Relaxed surfaces of Ba3ThS7 (Imm2)

Miller indices refer to the conventional cell with roughly a = 5.7 Å, b = 12.2 Å, c = 9.3 Å. A slab's termination, or an adsorbate's site, needn't be the most stable one. Unless it was free, the lattice is the bulk crystal's, which may come from another functional.

A (010) slab (6 Ba, 14 S and 2 Th atoms), relaxed in r2SCAN+rVV10 with the first 10 atoms held:
22
Lattice="5.5978 0 0 0 9.1681 0 0 0 26.1319" pbc="T T F"
S 0 8.738 11.741
Ba 0 2.725 11.85
Ba 2.799 7.309 12.086
S 2.799 4.154 12.195
S 2.799 1.046 13.937
Ba 0 0.008 14.986
S 0 3.234 14.986
Th 2.799 3.785 14.986
S 1.751 6.478 14.986
S 3.847 6.478 14.986
S 0 5.764 7.856
S 1.049 1.882 8.881
S 4.549 1.882 8.881
Ba 2.799 4.647 8.876
S 2.799 7.883 9.046
Th 0 8.428 9.094
S 0 5.652 9.948
S 2.799 1.062 16.031
S 2.799 4.137 17.802
Ba 2.799 7.34 17.853
Ba 0 2.623 18.026
S 0 8.742 18.161

A (100) slab (12 Ba, 28 S and 4 Th atoms), relaxed in r2SCAN+rVV10:
44
Lattice="9.1681 0 0 0 12.0741 0 0 0 26.2925" pbc="T T F"
S 2.716 0 7.869
S 8.027 1.049 8.818
S 8.027 11.025 8.818
S 1.55 6.037 8.936
Ba 1.789 2.842 8.955
S 4.9 2.793 9.044
Ba 1.789 9.232 8.955
S 4.9 9.281 9.044
Th 5.373 0 9.11
Ba 4.608 6.037 9.071
S 2.649 0 9.961
S 7.293 6.037 10.71
Ba 9.135 0 11.626
Th 0.868 6.037 11.647
S 0.466 3.243 11.699
S 0.466 8.831 11.699
S 5.919 0 11.781
Ba 6.459 3.142 11.776
S 3.604 4.989 11.84
S 3.604 7.085 11.84
Ba 6.459 8.932 11.776
S 7.338 6.037 12.803
S 2.754 0 13.49
S 8.189 1.048 14.452
Ba 1.875 2.895 14.516
S 1.335 6.037 14.511
Ba 1.875 9.179 14.516
S 8.189 11.026 14.452
Th 5.452 0 14.646
S 5.05 2.794 14.594
S 5.05 9.28 14.594
Ba 4.551 6.037 14.667
S 2.709 0 15.583
S 7.233 6.037 16.331
Ba 0.024 0 17.221
S 0.316 3.244 17.249
Th 0.789 6.037 17.183
S 0.316 8.83 17.249
Ba 6.373 3.195 17.337
Ba 6.373 8.879 17.337
S 6.134 0 17.357
S 3.443 4.988 17.474
S 3.443 7.086 17.474
S 7.3 6.037 18.423

A (010) slab (12 Ba, 28 S and 4 Th atoms), relaxed in r2SCAN+rVV10 with the first 20 atoms held:
44
Lattice="9.1681 0 0 0 11.1956 0 0 0 27.8741" pbc="T T F"
Ba 2.725 0 11.85
Ba 2.725 5.598 11.85
Ba 7.309 2.799 12.086
Ba 7.309 8.397 12.086
S 4.154 2.799 12.195
S 4.154 8.397 12.195
S 1.046 2.799 13.937
S 1.046 8.397 13.937
Ba 0.008 0 14.986
S 3.234 0 14.986
S 6.478 1.751 14.986
Th 3.785 2.799 14.986
S 6.478 3.847 14.986
Ba 0.008 5.598 14.986
S 3.234 5.598 14.986
S 6.478 7.349 14.986
Th 3.785 8.397 14.986
S 6.478 9.445 14.986
S 1.046 2.799 16.036
S 1.046 8.397 16.036
S 5.729 0 7.907
S 1.845 1.049 8.908
S 1.819 4.549 8.909
S 1.819 6.647 8.909
S 1.845 10.147 8.908
Ba 4.62 2.83 8.988
S 7.844 2.804 8.997
Ba 4.62 8.365 8.988
S 7.844 8.392 8.997
Th 8.397 0 9.139
Th 8.357 5.598 9.239
S 5.666 5.598 9.791
S 5.633 0 9.996
S 8.719 0 11.813
S 8.755 5.598 11.854
S 4.183 2.972 17.759
S 4.183 8.223 17.759
Ba 7.321 2.879 17.887
Ba 7.321 8.316 17.887
Ba 2.58 5.598 18.028
Ba 3.775 0 18.141
S 8.623 0 18.197
S 8.733 5.598 18.189
S 6.743 0 19.148

A (101) slab (9 Ba, 21 S and 3 Th atoms), relaxed in r2SCAN+rVV10 with the first 11 atoms held:
33
Lattice="8.0804 0 0 -0.9404 8.0255 0 0 0 29.0803" pbc="T T F"
S 0.919 1.033 12.678
S 3.366 3.784 12.874
Ba 5.999 2.023 13.139
Ba 1.312 6.193 13.139
S 0.194 0.218 14.466
Ba 5.196 5.841 14.555
S 3.96 0.252 14.783
S -0.211 3.963 14.783
Th 2.084 2.343 14.976
S 4.422 3.392 16.403
S 2.854 4.787 16.403
S 2.694 3.028 7.861
S 5.344 6.007 8.141
Ba 4.225 0.288 8.552
Ba -0.205 4.229 8.552
S 2.092 2.352 9.765
S 5.927 2.371 9.878
S 1.665 6.163 9.878
Ba 7.112 7.995 9.93
Th 3.992 4.487 10.187
S 6.319 5.522 11.575
S 4.749 6.919 11.575
S 6.057 6.808 17.4
S 1.429 1.606 17.52
Ba 7.466 4.012 18.015
Ba 3.115 7.882 18.015
S 5.387 6.055 19.231
S 5.957 1.762 19.399
S 1.057 6.122 19.399
Ba 3.225 3.625 19.516
Th 0.194 0.218 19.613
S 2.383 1.101 21.063
S 0.816 2.495 21.063

A (110) slab (18 Ba, 42 S and 6 Th atoms), relaxed in r2SCAN+rVV10:
66
Lattice="9.1681 0 0 0 13.3087 0 0 0 31.0357" pbc="T T F"
S 6.13 13.034 7.978
Ba 9.074 13.118 8.091
S 5.059 3.585 9.258
Ba 6.236 10.306 9.274
S 0.249 10.435 9.41
S 2.655 0.771 9.489
S 7.346 7.352 9.45
Ba 2.176 3.924 9.576
S 3.365 8.763 9.799
S 8.27 2.164 9.997
Th 5.495 1.115 10.25
Th 0.752 7.995 10.625
S 3.382 6.866 10.687
S 8.275 0.294 10.951
S 2.773 1.587 11.418
S 7.199 8.184 11.371
Ba 6.394 5.141 11.5
S 5.029 11.897 11.587
S 0.44 5.37 11.68
Ba 1.883 11.902 11.743
S 5.976 2.33 12.934
Ba 4.515 8.942 12.879
Ba 9.165 2.402 13.037
S 1.31 9.037 13.043
S 4.979 6.023 14.234
Ba 6.438 12.785 14.229
Ba 1.832 6.193 14.41
S 0.426 12.744 14.418
S 7.296 9.729 14.529
S 2.642 3.115 14.602
S 3.529 11.084 15.017
S 8.104 4.537 15.137
Th 5.372 3.488 15.406
Th 0.788 10.23 15.63
S 3.519 9.181 15.898
S 8.113 2.634 16.019
S 7.226 10.603 16.433
S 2.712 3.989 16.506
S 5.01 0.974 16.618
Ba 6.416 7.525 16.626
Ba 1.854 0.933 16.807
S 0.395 7.695 16.802
S 5.894 4.681 17.992
Ba 4.581 11.316 17.999
S 1.392 11.388 18.101
Ba 9.099 4.776 18.157
Ba 6.467 1.816 19.293
S 0.445 1.821 19.448
S 5.024 8.347 19.356
Ba 1.81 8.577 19.536
S 7.357 12.131 19.617
S 2.615 5.534 19.665
S 3.691 0.116 20.085
S 7.966 6.852 20.349
Th 5.336 5.723 20.41
Th 0.911 12.603 20.786
S 3.685 11.554 21.038
S 7.949 4.955 21.237
Ba 6.76 9.794 21.459
S 7.239 12.947 21.546
S 4.833 3.283 21.626
S 2.762 6.366 21.585
Ba 1.652 3.412 21.761
S 0.475 10.133 21.777
Ba 4.489 0.6 22.945
S 1.546 0.683 23.058
